Relaxed point defects in Mg3HgTe4 (P-43m)

Each is one defect in a periodic cell, named by the atoms that it adds and removes. Nearby atoms may have rearranged, and its site needn't be the most stable one. Unless it was free, the lattice is the bulk crystal's, which may come from another functional.

Sb in place of one Te atom (Hg6Mg18SbTe23, charge +1), relaxed in r2SCAN+rVV10:
48
Lattice="6.459 -6.459 6.459 6.459 -6.459 -6.459 6.459 12.9179 0" pbc="T T T"
Te 8.167 1.58 -4.714
Te 11.23 4.803 -4.737
Sb 8.248 -4.34 -4.352
Mg 5.89 -3.352 -3.355
Mg 9.811 -0.151 -3.311
Mg 12.876 3.169 -3.187
Mg 9.602 6.48 -3.216
Mg 9.683 -6.357 -3.073
Te 8.269 -2.249 -2.237
Te 11.25 -11.156 -1.657
Te 4.753 1.694 -1.652
Te 8.094 4.768 -1.688
Te 14.496 4.817 -1.664
Te 11.522 -4.904 -1.602
Te 14.659 -1.627 -1.597
Te 11.242 1.556 -1.63
Te 11.103 8.032 -1.5
Mg 9.776 -3.369 -0.132
Hg 6.579 6.537 -0.104
Hg 12.932 -0.043 -0.019
Mg 9.718 3.246 -0.045
Mg 16.05 3.28 0.01
Hg 12.923 6.416 0.015
Hg 13.103 -6.523 0.068
Mg 16.143 -3.295 0.051
Mg 3.296 3.35 0.109
Mg 9.625 9.749 0.064
Hg 6.084 0.381 0.369
Te 11.121 -7.948 1.565
Te 8.048 -4.741 1.567
Te 11.258 -1.706 1.557
Te 8.203 1.622 1.635
Te 14.524 1.645 1.631
Te 5.083 4.855 1.583
Te 4.742 -1.608 1.73
Te 11.257 4.824 1.657
Te 8.087 8.138 1.668
Mg 9.584 -6.349 3.202
Mg 6.514 -3.158 3.227
Mg 12.906 -3.247 3.188
Mg 9.772 -0.053 3.217
Mg 12.918 3.246 3.222
Mg 9.69 6.502 3.218
Mg 6.586 3.24 3.262
Te 8.091 -8.038 4.832
Te 8.186 -1.653 4.814
Te 11.29 1.656 4.808
Hg 12.5 6.189 6.179

Sb in place of one Te atom (Hg6Mg18SbTe23, charge +3), loosely relaxed in r2SCAN+rVV10:
48
Lattice="6.459 -6.459 6.459 6.459 -6.459 -6.459 6.459 12.9179 0" pbc="T T T"
Te 11.251 4.833 -4.765
Te 8.246 1.58 -4.598
Sb 9.001 -3.786 -4.218
Mg 9.617 6.498 -3.268
Mg 9.91 -0.11 -3.242
Mg 12.898 3.245 -3.21
Mg 9.916 -6.309 -2.978
Mg 5.801 -2.933 -2.892
Te 8.267 -2.093 -1.991
Te 8.091 -7.994 -1.74
Te 4.694 1.578 -1.721
Te 17.64 1.714 -1.709
Te 8.088 4.745 -1.714
Te 14.649 -1.665 -1.606
Te 11.352 1.569 -1.633
Te 11.149 7.99 -1.5
Te 11.589 -4.884 -1.372
Mg 3.2 3.515 -0.473
Hg 6.721 6.732 -0.41
Mg 9.75 3.226 -0.107
Mg 16.001 3.247 -0.06
Hg 12.992 -0.06 -0.001
Mg 9.803 -3.384 0.053
Mg 16.111 -3.257 0.111
Hg 12.959 6.36 0.051
Mg 9.534 9.629 0.06
Hg 13.141 -6.515 0.322
Hg 6.049 0.366 0.372
Te 8.195 1.606 1.525
Te 11.135 -8.057 1.553
Te 8.008 -4.773 1.614
Te 11.311 -1.683 1.604
Te 14.511 1.658 1.626
Te 11.243 4.786 1.609
Te 4.638 -1.612 1.652
Te 4.833 4.402 1.679
Te 7.983 8.024 1.687
Mg 9.503 -6.475 3.149
Mg 9.719 -0.058 3.128
Mg 12.87 -3.289 3.213
Mg 6.372 -3.198 3.155
Mg 12.826 3.176 3.193
Mg 9.677 6.419 3.181
Mg 6.687 3.048 3.369
Te 7.91 -1.47 4.649
Te 11.142 1.634 4.811
Te 14.506 4.75 4.788
Hg 12.455 6.106 6.032

Sb in place of one Te atom (Hg6Mg18SbTe23, charge +2, atomic moments summing to 0.5 μB), loosely relaxed in r2SCAN+rVV10:
48
Lattice="6.459 -6.459 6.459 6.459 -6.459 -6.459 6.459 12.9179 0" pbc="T T T"
Te 11.21 4.796 -4.757
Te 8.189 1.585 -4.662
Sb 8.562 -4.09 -4.173
Mg 9.866 -0.093 -3.274
Mg 5.95 -3.109 -3.241
Mg 6.448 3.201 -3.225
Mg 12.891 3.188 -3.235
Mg 9.607 6.499 -3.242
Mg 9.778 -6.379 -2.973
Te 8.309 -2.132 -2.046
Te 11.218 -11.189 -1.671
Te 4.736 1.63 -1.655
Te 8.101 4.786 -1.689
Te 14.482 4.848 -1.688
Te 14.643 -1.647 -1.613
Te 11.312 1.572 -1.627
Te 11.194 8.049 -1.584
Te 11.57 -4.877 -1.536
Mg 9.733 3.243 -0.088
Mg 3.288 3.459 -0.141
Hg 6.534 6.497 -0.124
Mg 9.835 -3.404 0
Mg 16.115 -3.299 0.05
Hg 12.961 -0.067 -0.003
Mg 16.018 3.257 -0.03
Hg 12.9 6.399 0.031
Mg 9.601 9.674 0.003
Hg 13.132 -6.496 0.155
Hg 6.075 0.347 0.407
Te 11.11 -7.958 1.518
Te 8.024 -4.768 1.587
Te 11.292 -1.697 1.608
Te 8.208 1.611 1.582
Te 14.512 1.648 1.621
Te 5.004 4.762 1.593
Te 11.231 4.813 1.64
Te 8.052 8.09 1.633
Te 4.66 -1.626 1.698
Mg 9.545 -6.4 3.196
Mg 6.431 -3.189 3.184
Mg 9.745 -0.051 3.197
Mg 12.86 3.198 3.198
Mg 9.662 6.481 3.201
Mg 6.619 3.194 3.252
Te 8.059 -1.6 4.739
Te 11.242 1.624 4.821
Te 14.522 4.808 4.79
Hg 12.448 6.095 6.088

Sb in place of one Te atom (Hg12Mg36SbTe47, charge -1), relaxed in r2SCAN+rVV10:
96
Lattice="6.459 12.9179 6.459 6.459 6.459 -12.9179 -6.459 12.9179 -6.459" pbc="T T T"
Sb 1.781 21.15 -17.59
Mg 3.213 19.341 -16.157
Mg 3.217 25.802 -16.158
Te 4.804 14.545 -14.566
Te 4.818 20.998 -14.555
Te 4.796 27.464 -14.578
Te 1.625 17.693 -14.547
Hg -0.011 19.376 -12.956
Hg 6.448 12.885 -12.926
Mg 3.22 16.128 -12.917
Mg 3.22 22.596 -12.936
Te 4.785 11.276 -11.287
Te 1.635 14.546 -11.28
Te 8.092 14.541 -11.283
Te -1.646 17.732 -11.293
Te 4.819 17.723 -11.287
Te 1.633 21.007 -11.286
Te 8.115 21.005 -11.259
Te 4.816 24.182 -11.29
Mg 6.436 9.67 -9.697
Mg 3.213 12.902 -9.695
Mg -0.006 16.14 -9.707
Mg 6.447 16.129 -9.695
Mg 3.224 19.361 -9.703
Mg 6.456 22.597 -9.695
Mg 3.226 25.822 -9.699
Mg 9.676 25.821 -9.698
Mg 6.421 29.083 -9.72
Te 4.768 8.093 -8.097
Te 1.621 11.272 -8.101
Te 8.075 11.283 -8.084
Te -1.644 14.55 -8.146
Te 4.798 14.552 -8.104
Te 1.632 17.733 -8.11
Te 8.083 17.715 -8.105
Te 4.808 21.006 -8.111
Te 1.629 24.188 -8.109
Te 8.095 24.179 -8.103
Te 4.805 27.47 -8.113
Mg 3.207 9.682 -6.459
Hg -0.043 12.917 -6.469
Hg 6.467 12.929 -6.454
Mg -3.246 16.128 -6.478
Mg 3.213 16.14 -6.464
Mg 9.699 16.153 -6.451
Hg 0.002 19.386 -6.453
Hg 6.468 19.379 -6.461
Mg 3.228 22.604 -6.468
Mg 9.713 22.569 -6.493
Hg 6.452 25.83 -6.475
Hg -6.221 13.152 -6.235
Te 11.295 17.748 -4.876
Te 1.631 8.09 -4.82
Te -1.637 11.237 -4.832
Te 4.807 11.275 -4.826
Te 1.628 14.547 -4.823
Te 8.099 14.567 -4.806
Te -1.63 17.743 -4.844
Te 4.809 17.731 -4.829
Te 1.649 21.025 -4.819
Te 8.108 21.009 -4.818
Te 4.816 24.188 -4.83
Mg 9.71 19.329 -3.261
Mg 3.217 6.445 -3.246
Mg -0.011 9.67 -3.236
Mg 6.449 9.681 -3.244
Mg 3.211 12.901 -3.234
Mg -0.025 16.136 -3.24
Mg 6.448 16.146 -3.229
Mg 3.216 19.363 -3.233
Mg -0.001 22.609 -3.223
Mg 6.452 22.594 -3.24
Mg 3.198 25.788 -3.212
Te 1.627 4.817 -1.674
Te 4.809 8.093 -1.661
Te 4.801 21.011 -1.654
Te 1.626 11.262 -1.64
Te 4.802 14.548 -1.65
Te 1.625 17.722 -1.644
Te 8.089 17.729 -1.644
Te 1.582 24.203 -1.629
Mg 3.218 9.67 -0.01
Hg 0.003 12.939 0.003
Hg 6.456 12.919 0.005
Mg 3.219 16.138 -0.001
Mg 9.677 16.135 -0.004
Hg -0.006 19.39 -0.007
Hg 6.444 19.374 -0.01
Mg 3.195 22.624 -0.036
Te 4.809 11.258 1.621
Te 8.097 14.55 1.648
Te 4.811 17.725 1.633
Te 1.638 21.018 1.64
Mg 3.244 12.902 3.245
Mg 6.42 16.113 3.25
Te 4.83 14.499 4.829

Sb in place of one Te atom (Hg12Mg36SbTe47, atomic moments summing to 0.5 μB), loosely relaxed in r2SCAN+rVV10:
96
Lattice="6.459 12.9179 6.459 6.459 6.459 -12.9179 -6.459 12.9179 -6.459" pbc="T T T"
Hg 0.063 19.517 -19.068
Sb 1.759 21.023 -17.611
Mg 3.225 25.82 -16.141
Te 1.626 17.744 -14.587
Te 4.799 27.473 -14.566
Hg -0.02 12.927 -12.902
Mg 3.206 16.164 -12.946
Hg 0.009 19.419 -12.948
Mg 3.207 22.593 -12.942
Hg 6.454 25.87 -12.904
Te 4.742 11.349 -11.375
Te 1.601 14.602 -11.28
Te 4.805 17.738 -11.303
Te -1.637 17.75 -11.311
Te 1.638 21.019 -11.27
Te 4.801 24.186 -11.306
Te 8.107 27.483 -11.268
Te 8.122 21.023 -11.24
Mg 6.403 9.839 -9.796
Mg 3.186 12.943 -9.721
Mg 6.428 16.147 -9.71
Mg -0.049 16.162 -9.673
Mg 9.695 19.347 -9.666
Mg 3.218 19.351 -9.691
Mg 6.425 22.603 -9.696
Mg 3.222 25.809 -9.697
Mg 9.672 25.814 -9.688
Mg 6.431 29.061 -9.699
Te 4.857 8.116 -8.194
Te 1.642 11.282 -8.117
Te 8.07 11.279 -8.109
Te 4.79 14.555 -8.123
Te 1.615 17.735 -8.09
Te 8.058 17.722 -8.11
Te 11.283 20.942 -8.059
Te 4.791 21.011 -8.101
Te 1.632 24.191 -8.093
Te 8.055 24.2 -8.103
Te 4.798 27.465 -8.109
Te -1.692 14.562 -8.048
Mg 3.249 9.672 -6.513
Hg 0.024 12.933 -6.461
Hg 6.436 12.946 -6.456
Mg 3.225 16.148 -6.465
Mg 9.648 16.129 -6.484
Hg 6.462 19.4 -6.453
Hg 0.065 19.483 -6.462
Mg 9.67 22.578 -6.522
Mg -3.162 16.314 -6.445
Mg 3.242 22.627 -6.448
Te -1.572 11.209 -4.869
Te 1.681 8.085 -4.845
Te 4.812 11.255 -4.844
Te 8.088 14.548 -4.811
Te 1.662 14.551 -4.806
Te 4.817 17.731 -4.83
Te 11.221 17.693 -4.834
Te -1.557 17.791 -4.783
Te 8.107 21.02 -4.815
Te 1.673 21.054 -4.769
Te 4.811 24.21 -4.784
Mg 3.232 6.433 -3.241
Mg 0.045 9.662 -3.242
Mg 6.452 9.694 -3.229
Mg -3.104 12.83 -3.24
Mg 3.233 12.881 -3.229
Mg 0.027 16.134 -3.201
Mg 6.444 16.141 -3.226
Mg 3.234 19.344 -3.218
Mg 9.669 19.343 -3.233
Mg -0.003 22.635 -3.187
Mg 6.456 22.595 -3.227
Mg 3.181 25.797 -3.169
Te -1.663 8.123 -1.677
Te 4.802 8.096 -1.653
Te 1.616 4.822 -1.645
Te 1.636 11.269 -1.627
Te -1.626 14.547 -1.63
Te 4.805 14.545 -1.644
Te 1.644 17.737 -1.611
Te 8.074 17.73 -1.624
Te 4.813 21.006 -1.641
Te 1.564 24.23 -1.559
Hg 0.008 6.533 -0.031
Mg 3.239 9.695 0.006
Hg 6.47 12.944 0.014
Hg 0.031 12.954 0.031
Mg 3.241 16.143 0.015
Mg 9.68 16.139 -0.004
Hg 6.431 19.373 0.028
Mg 3.205 22.609 -0.032
Te 1.65 8.105 1.649
Te 4.83 11.273 1.636
Te 8.116 14.555 1.667
Te 4.827 17.711 1.674
Mg 6.433 16.083 3.274

Tl in place of one Mg atom (Hg12Mg35Te48Tl, charge +1), relaxed in r2SCAN+rVV10:
96
Lattice="6.459 12.9179 6.459 6.459 6.459 -12.9179 -6.459 12.9179 -6.459" pbc="T T T"
Te 1.636 17.723 -14.561
Te 4.815 27.478 -14.552
Mg 3.237 16.154 -12.908
Hg 0.061 19.324 -12.858
Mg 3.269 22.566 -12.879
Te 4.785 11.351 -11.357
Te 1.641 14.556 -11.286
Te -1.645 17.727 -11.274
Te 4.82 17.742 -11.279
Te 1.645 21.018 -11.257
Te 4.825 24.209 -11.28
Tl 6.459 9.697 -9.694
Mg 3.2 12.952 -9.651
Mg 0.009 16.145 -9.68
Mg 6.461 16.169 -9.688
Mg 3.241 19.37 -9.674
Mg 0.005 22.609 -9.667
Mg 6.458 22.601 -9.689
Mg 3.232 25.829 -9.673
Mg 6.46 29.048 -9.691
Te 1.641 11.267 -8.108
Te -1.64 14.542 -8.106
Te 4.817 14.58 -8.104
Te 1.639 17.736 -8.095
Te 8.1 17.741 -8.094
Te 4.819 21.024 -8.098
Te 1.643 24.196 -8.092
Te 8.097 24.207 -8.1
Te 4.814 27.483 -8.102
Te 4.783 8.035 -8.042
Te 8.139 11.343 -8.027
Hg 0.02 12.925 -6.459
Mg -3.193 16.178 -6.491
Mg 9.682 16.152 -6.464
Hg 0.007 19.388 -6.463
Hg 6.453 19.376 -6.465
Mg 3.229 22.604 -6.457
Mg 9.653 22.568 -6.494
Hg 6.444 25.838 -6.464
Mg 3.224 29.052 -6.455
Mg 3.2 9.725 -6.423
Hg 6.402 12.986 -6.396
Mg 3.226 16.16 -6.446
Te -4.786 14.486 -4.885
Te 1.645 8.085 -4.817
Te -1.636 11.277 -4.838
Te 4.825 11.274 -4.804
Te 1.646 14.559 -4.815
Te 8.115 14.567 -4.801
Te -1.633 17.73 -4.819
Te 4.824 17.743 -4.818
Te 11.283 17.723 -4.817
Te 1.645 21.015 -4.814
Te 8.096 21.021 -4.814
Te 4.825 24.191 -4.826
Mg 9.652 19.34 -3.27
Mg -3.192 19.406 -3.268
Mg 3.239 6.46 -3.222
Mg 0.012 9.697 -3.237
Mg -3.192 12.88 -3.194
Mg 3.226 12.923 -3.22
Mg 0.011 16.15 -3.229
Mg 6.449 16.154 -3.224
Mg 3.228 19.372 -3.23
Mg -0.006 22.599 -3.244
Mg 6.451 22.604 -3.234
Mg 3.234 25.826 -3.248
Te 1.636 4.807 -1.654
Te -1.655 8.113 -1.662
Te -1.636 14.563 -1.65
Te 4.817 21.016 -1.65
Te 1.651 24.18 -1.653
Te 4.814 8.102 -1.64
Te 1.638 11.278 -1.639
Te 4.817 14.561 -1.643
Te 1.641 17.736 -1.64
Te 8.101 17.737 -1.628
Hg 0.067 6.533 -0.07
Mg 3.24 9.702 -0.003
Hg 0.008 12.92 0.004
Hg 6.458 12.92 -0.007
Mg 3.226 16.146 -0.002
Hg 0.017 19.38 -0.006
Hg 6.442 19.377 -0.003
Mg 3.235 22.591 -0.005
Te 1.645 8.118 1.647
Te 4.825 11.282 1.639
Te 1.642 14.563 1.643
Te 8.1 14.551 1.642
Te 4.816 17.733 1.634
Te 1.648 21.021 1.641
Mg 3.221 12.908 3.217
Mg 6.456 16.143 3.206
Mg 3.228 19.37 3.213
Te 4.814 14.563 4.798
Hg 6.4 12.853 6.384

Tl in place of one Mg atom (Hg12Mg35Te48Tl, charge -1), relaxed in r2SCAN+rVV10:
96
Lattice="6.459 12.9179 6.459 6.459 6.459 -12.9179 -6.459 12.9179 -6.459" pbc="T T T"
Mg 0.007 16.173 -16.156
Te 4.777 14.592 -14.595
Te 1.631 17.767 -14.561
Te 4.796 21.021 -14.574
Hg 0.021 12.939 -12.944
Hg 6.417 12.933 -12.949
Mg 3.218 16.166 -12.941
Hg -0.05 19.379 -12.921
Hg 6.438 19.4 -12.934
Hg 6.44 25.87 -12.918
Mg 3.294 22.621 -12.846
Te 4.607 11.438 -11.468
Te 1.619 14.607 -11.305
Te 4.827 17.727 -11.29
Te 1.641 21.003 -11.289
Te -1.661 17.708 -11.238
Te 4.875 24.219 -11.223
Mg 3.183 12.956 -9.718
Mg 6.456 16.122 -9.698
Mg 0.016 16.167 -9.699
Mg 3.225 19.358 -9.709
Mg 6.466 22.574 -9.687
Mg 3.235 25.856 -9.688
Tl 6.472 9.689 -9.59
Te -1.59 14.543 -8.165
Te 1.659 11.264 -8.109
Te 4.811 14.546 -8.103
Te 1.651 17.734 -8.099
Te 8.089 17.71 -8.098
Te 4.812 20.992 -8.116
Te 1.64 24.2 -8.116
Te 8.067 24.195 -8.144
Te 4.82 27.503 -8.105
Te 4.498 7.866 -7.898
Te 8.413 11.541 -7.874
Hg 0.01 12.917 -6.497
Mg -3.176 16.132 -6.538
Mg 3.228 16.132 -6.465
Hg -0.017 19.368 -6.475
Hg 6.47 19.378 -6.456
Mg 3.243 22.608 -6.488
Mg 9.649 22.596 -6.523
Mg 3.226 3.227 -6.442
Hg 0.011 6.475 -6.443
Mg 3.158 9.673 -6.379
Hg 6.504 12.958 -6.447
Mg 9.698 16.145 -6.448
Te -4.6 14.391 -5.018
Te -1.589 11.243 -4.865
Te 1.667 20.994 -4.861
Te 4.85 24.181 -4.854
Te 4.832 11.288 -4.84
Te 1.636 14.553 -4.82
Te 8.106 14.621 -4.757
Te -1.645 17.734 -4.836
Te 4.804 17.733 -4.832
Te 11.297 17.748 -4.847
Te 8.113 20.996 -4.823
Te 1.591 8.085 -4.738
Mg 6.463 9.687 -3.252
Mg -3.184 12.857 -3.27
Mg 0.062 22.619 -3.292
Mg 3.264 25.814 -3.259
Mg 3.217 6.435 -3.22
Mg -0.018 9.704 -3.204
Mg 3.218 12.89 -3.249
Mg -0.009 16.146 -3.236
Mg 6.389 16.131 -3.207
Mg 9.608 19.257 -3.231
Mg 3.222 19.36 -3.232
Mg -3.142 19.467 -3.241
Mg 6.477 22.596 -3.24
Te 4.813 8.102 -1.661
Te 4.827 21.002 -1.663
Te -1.569 21.109 -1.654
Te 1.687 24.164 -1.699
Te 1.621 4.812 -1.636
Te 1.636 11.281 -1.631
Te 4.766 14.531 -1.632
Te 1.622 17.738 -1.635
Te 8.018 17.666 -1.602
Mg 3.222 9.677 -0.011
Hg 6.466 12.931 -0.011
Mg 3.21 16.149 0.01
Mg 3.244 22.598 -0.023
Hg 0.048 25.825 -0.044
Te 1.637 8.09 1.619
Te 4.829 11.262 1.61
Te 1.649 14.533 1.646
Te 8.099 14.543 1.649
Te 4.811 17.728 1.64
Te 1.649 21.036 1.637
Mg 3.232 12.872 3.223
Mg 6.448 16.135 3.234
Mg 3.22 19.374 3.217
Te 4.807 14.527 4.798

Tl in place of one Mg atom (Hg12Mg35Te48Tl, atomic moments summing to 0.6 μB), relaxed in r2SCAN+rVV10:
96
Lattice="6.459 12.9179 6.459 6.459 6.459 -12.9179 -6.459 12.9179 -6.459" pbc="T T T"
Mg 0.001 16.157 -16.148
Te 1.64 17.742 -14.553
Te 4.805 21.019 -14.566
Hg -0.002 12.927 -12.925
Mg 3.23 16.151 -12.919
Hg 0.014 19.336 -12.872
Mg 3.266 22.598 -12.875
Te 4.699 11.415 -11.42
Te 1.625 14.584 -11.285
Te 4.822 17.731 -11.278
Te 1.647 21.008 -11.269
Te 8.1 21.013 -11.274
Te 4.843 24.207 -11.258
Te -1.652 17.711 -11.249
Mg 0.007 9.686 -9.691
Tl 6.458 9.686 -9.693
Mg 3.196 12.953 -9.687
Mg 6.46 16.138 -9.69
Mg 0.007 16.15 -9.684
Mg 3.234 19.367 -9.684
Mg 0.004 22.608 -9.693
Mg 6.458 22.597 -9.689
Mg 3.233 25.839 -9.682
Te 1.655 11.27 -8.106
Te -1.618 14.547 -8.128
Te 4.812 14.561 -8.098
Te 1.642 17.734 -8.097
Te 8.096 17.728 -8.098
Te 4.816 21.014 -8.103
Te 1.643 24.195 -8.101
Te 8.078 24.202 -8.122
Te 4.813 27.492 -8.102
Te 4.688 7.97 -7.966
Te 8.225 11.411 -7.961
Hg -0.01 6.462 -6.452
Hg 0.01 12.918 -6.469
Mg -3.189 16.149 -6.499
Mg 3.225 16.148 -6.453
Mg 9.689 16.148 -6.456
Hg 0.001 19.38 -6.465
Hg 6.459 19.376 -6.459
Mg 3.234 22.607 -6.462
Mg 9.654 22.6 -6.496
Mg 3.223 3.226 -6.45
Mg 3.193 9.694 -6.415
Hg 6.443 12.968 -6.413
Te -4.693 14.421 -4.96
Te 1.624 8.089 -4.788
Te -1.612 11.259 -4.837
Te 4.818 11.281 -4.816
Te 1.638 14.558 -4.813
Te 8.108 14.592 -4.781
Te -1.645 17.736 -4.822
Te 4.815 17.736 -4.82
Te 11.278 17.74 -4.823
Te 1.65 21.011 -4.827
Te 8.111 21.015 -4.813
Te 4.83 24.191 -4.827
Mg 0.01 22.602 -3.255
Mg 3.23 6.454 -3.225
Mg 0.005 9.696 -3.23
Mg -3.194 12.877 -3.231
Mg 3.224 12.915 -3.227
Mg -0.007 16.149 -3.23
Mg 6.435 16.148 -3.216
Mg 9.649 19.332 -3.228
Mg -3.192 19.409 -3.235
Mg 3.228 19.373 -3.229
Mg 3.239 25.827 -3.24
Te -1.657 8.132 -1.674
Te 1.657 24.164 -1.677
Te 1.641 4.815 -1.639
Te 4.817 8.104 -1.649
Te 1.64 11.275 -1.637
Te 4.802 14.554 -1.638
Te 1.635 17.735 -1.64
Te 8.067 17.713 -1.621
Te -1.62 21.047 -1.643
Te 4.82 21.016 -1.65
Hg 0.021 6.513 -0.056
Hg -0.015 25.786 -0.059
Mg 3.234 9.69 -0.003
Hg -0.002 12.919 -0.003
Hg 6.461 12.921 -0.005
Mg 3.223 16.148 0.004
Hg 0.006 19.388 -0.001
Mg 3.237 22.603 -0.007
Te 1.649 8.1 1.638
Te 4.824 11.276 1.633
Te 8.099 14.552 1.649
Te 4.813 17.73 1.646
Te 1.648 21.03 1.644
Mg 3.226 12.905 3.223
Mg 6.456 16.143 3.233
Mg 3.226 19.377 3.224
Te 4.808 14.552 4.809

Ag in place of one Mg atom (AgHg6Mg17Te24, charge -1), relaxed in r2SCAN+rVV10:
48
Lattice="6.459 -6.459 6.459 6.459 -6.459 -6.459 6.459 12.9179 0" pbc="T T T"
Te 8.116 -4.809 -4.812
Te 11.261 -1.638 -4.823
Te 8.092 1.627 -4.837
Te 11.29 4.825 -4.839
Mg 9.676 -6.451 -3.253
Ag 6.462 -3.226 -3.231
Mg 12.903 -3.223 -3.233
Mg 9.67 0 -3.212
Mg 6.462 3.205 -3.229
Mg 12.916 3.243 -3.233
Mg 9.717 6.456 -3.214
Te 11.262 -4.801 -1.651
Te 8.126 -1.654 -1.65
Te 11.265 8.106 -1.651
Te 8.119 11.249 -1.654
Te 8.099 -8.1 -1.642
Te 14.561 -1.644 -1.644
Te 4.822 1.626 -1.641
Te 11.281 1.646 -1.636
Te 8.107 4.802 -1.644
Hg 6.509 -0.054 -0.051
Hg 12.872 6.495 -0.051
Mg 9.711 -9.666 0
Hg 12.839 -6.493 0.011
Mg 3.253 -3.253 0
Mg 9.671 -3.217 0.004
Mg 16.149 -3.233 0.008
Hg 0.094 0.025 0.014
Hg 12.925 0.003 0.006
Mg 3.214 3.202 -0.005
Mg 9.69 3.226 0.02
Hg 6.466 6.44 0.002
Te 11.266 -8.105 1.648
Te 8.087 -4.826 1.637
Te 4.826 -1.636 1.638
Te 8.085 1.644 1.647
Te 14.577 1.632 1.638
Te 8.096 8.092 1.648
Te 11.286 -1.641 1.652
Te 11.289 4.809 1.65
Mg 9.696 -6.47 3.204
Mg 6.458 -3.23 3.228
Mg 9.677 -0.001 3.227
Mg 12.929 3.214 3.226
Mg 9.704 6.459 3.233
Te 4.831 -4.83 4.828
Te 8.095 -1.633 4.821
Te 11.28 1.632 4.82

Ag in place of one Mg atom (AgHg6Mg17Te24, charge +1, atomic moments summing to 1.3 μB), relaxed in r2SCAN+rVV10:
48
Lattice="6.459 -6.459 6.459 6.459 -6.459 -6.459 6.459 12.9179 0" pbc="T T T"
Hg 12.872 6.494 -6.409
Te 8.154 -4.82 -4.768
Te 8.106 1.635 -4.797
Te 11.273 4.823 -4.791
Ag 6.458 -3.239 -3.296
Mg 9.736 -0.008 -3.27
Mg 9.646 6.469 -3.26
Mg 9.745 -6.503 -3.213
Mg 12.919 3.212 -3.229
Te 4.783 -4.757 -1.687
Te 8.138 -1.704 -1.701
Te 14.574 -1.657 -1.651
Te 11.27 -11.254 -1.612
Te 8.1 -8.101 -1.643
Te 11.314 -4.875 -1.606
Te 4.827 1.636 -1.636
Te 11.277 1.624 -1.639
Te 8.107 4.817 -1.649
Hg 6.452 -6.426 -0.08
Hg 6.477 -0.055 -0.082
Hg 12.976 -6.511 0.047
Mg 9.717 -3.279 0.006
Mg 3.201 -3.186 0.01
Mg 16.153 -3.233 0.004
Hg 12.923 -0.022 -0.018
Mg 3.277 3.239 0.026
Mg 9.689 3.224 -0.012
Mg 16.111 3.214 0.027
Hg 6.473 6.462 -0.021
Te 8.065 -4.818 1.616
Te 11.271 -1.652 1.627
Te 4.856 -1.647 1.619
Te 8.112 1.587 1.6
Te 14.505 1.651 1.649
Te 4.876 4.805 1.649
Te 11.261 4.869 1.6
Te 8.105 8.106 1.628
Te 11.227 -8.095 1.694
Mg 6.461 -3.233 3.241
Mg 12.913 -3.222 3.225
Mg 9.698 -0.02 3.236
Mg 6.488 3.18 3.232
Mg 12.883 3.272 3.23
Mg 9.683 6.481 3.237
Mg 9.638 -6.414 3.253
Te 8.066 -8.053 4.847
Te 8.118 -1.673 4.84
Te 11.274 1.643 4.814

Ag in place of one Mg atom (AgHg6Mg17Te24, charge +3), loosely relaxed in r2SCAN+rVV10:
48
Lattice="6.459 -6.459 6.459 6.459 -6.459 -6.459 6.459 12.9179 0" pbc="T T T"
Te 8.099 1.52 -4.684
Te 11.183 4.784 -4.711
Te 8.393 -4.33 -4.411
Mg 9.921 -0.059 -3.375
Ag 6.092 -3.076 -3.29
Mg 9.601 6.573 -3.299
Mg 12.89 3.194 -3.205
Mg 9.754 -6.467 -3.064
Te 8.571 -2.42 -2.276
Te 11.208 -11.152 -1.666
Te 4.773 1.641 -1.667
Te 8.115 4.829 -1.741
Te 14.429 4.909 -1.671
Te 4.67 -4.67 -1.629
Te 14.673 -1.654 -1.568
Te 11.271 1.575 -1.63
Te 11.532 -5.004 -1.521
Mg 15.931 3.232 -0.075
Mg 9.698 3.271 -0.096
Hg 12.752 6.534 -0.104
Hg 6.607 6.584 -0.136
Hg 12.934 -0.076 -0.047
Mg 3.458 3.422 0.008
Mg 9.849 -3.545 0.084
Mg 16.112 -3.34 0.092
Mg 3.129 -3.095 0.066
Hg 13.05 -6.694 0.209
Hg 6.118 0.413 0.395
Te 10.988 -8.06 1.592
Te 7.973 -4.837 1.599
Te 11.246 -1.699 1.573
Te 8.241 1.635 1.626
Te 14.432 1.671 1.605
Te 5.181 4.823 1.619
Te 11.204 4.884 1.596
Te 8.097 8.158 1.65
Te 4.793 -1.613 1.709
Mg 12.894 -3.227 3.207
Mg 9.762 -0.05 3.24
Mg 12.844 3.282 3.19
Mg 9.652 6.506 3.223
Mg 9.516 -6.398 3.279
Mg 6.508 -3.184 3.254
Mg 6.643 3.167 3.328
Te 11.269 1.663 4.82
Te 8.167 -1.655 4.854
Te 14.452 4.869 4.858
Hg 12.378 6.161 6.169

Ag in place of one Mg atom (AgHg6Mg17Te24, atomic moments summing to 0.6 μB), relaxed in r2SCAN+rVV10:
48
Lattice="6.459 -6.459 6.459 6.459 -6.459 -6.459 6.459 12.9179 0" pbc="T T T"
Hg 6.483 -6.451 -6.397
Te 11.305 -1.634 -4.801
Te 8.089 1.653 -4.815
Te 11.286 4.786 -4.814
Te 8.133 -4.87 -4.728
Mg 9.645 6.394 -3.251
Mg 9.754 -6.534 -3.227
Ag 6.455 -3.246 -3.247
Mg 9.73 0.047 -3.25
Mg 12.955 3.221 -3.229
Te 14.571 -1.652 -1.653
Te 8.127 -1.625 -1.739
Te 11.244 8.062 -1.73
Te 11.293 -11.278 -1.597
Te 8.148 -8.135 -1.615
Te 11.294 -4.86 -1.625
Te 4.78 1.655 -1.604
Te 11.304 1.653 -1.631
Te 8.076 4.777 -1.642
Mg 3.25 -3.238 -0.054
Mg 9.665 -3.239 -0.054
Hg 6.493 -0.037 -0.09
Hg 12.901 6.468 -0.095
Mg 16.151 -3.244 -0.006
Hg 12.917 -0.031 -0.008
Mg 9.688 3.218 0.007
Hg 6.476 6.455 -0.006
Mg 9.714 -9.712 0.077
Hg 12.906 -6.507 0.066
Mg 3.209 3.231 0.079
Te 8.06 -4.805 1.592
Te 4.858 -1.673 1.589
Te 11.242 -1.658 1.619
Te 8.096 1.605 1.623
Te 11.276 4.84 1.618
Te 8.13 8.101 1.618
Te 11.24 -8.065 1.741
Te 14.532 1.616 1.656
Mg 9.624 -6.397 3.248
Mg 6.456 -3.24 3.238
Mg 12.873 -3.245 3.227
Mg 9.671 -0.029 3.241
Mg 6.468 3.197 3.233
Mg 12.898 3.237 3.223
Mg 9.705 6.472 3.24
Te 11.274 1.622 4.811
Te 14.538 4.827 4.821
Te 8.089 -1.665 4.857
